Relaxed structures from a DFT study of gaseous GeS; name: germanium monosulfide

They can include metastable forms and fragments. An ion may have rearranged or come apart. Learned potentials proposed many of the starting structures.

The neutral form of GeS (1 Ge and 1 S atoms, singlet), relaxed in ωB97X-D3(BJ):
2
pbc="F F F"
Ge 0.636 0.763 0.109
S -0.636 -0.763 -0.109

The cation of GeS (1 Ge and 1 S atoms, charge +1, doublet), relaxed in ωB97X-D3(BJ):
2
pbc="F F F"
Ge 0.709 0.801 0.1
S -0.709 -0.801 -0.1

The anion of GeS (1 Ge and 1 S atoms, charge -1, doublet), relaxed in ωB97X-D3(BJ):
2
pbc="F F F"
Ge 0.685 0.785 0.121
S -0.685 -0.785 -0.121
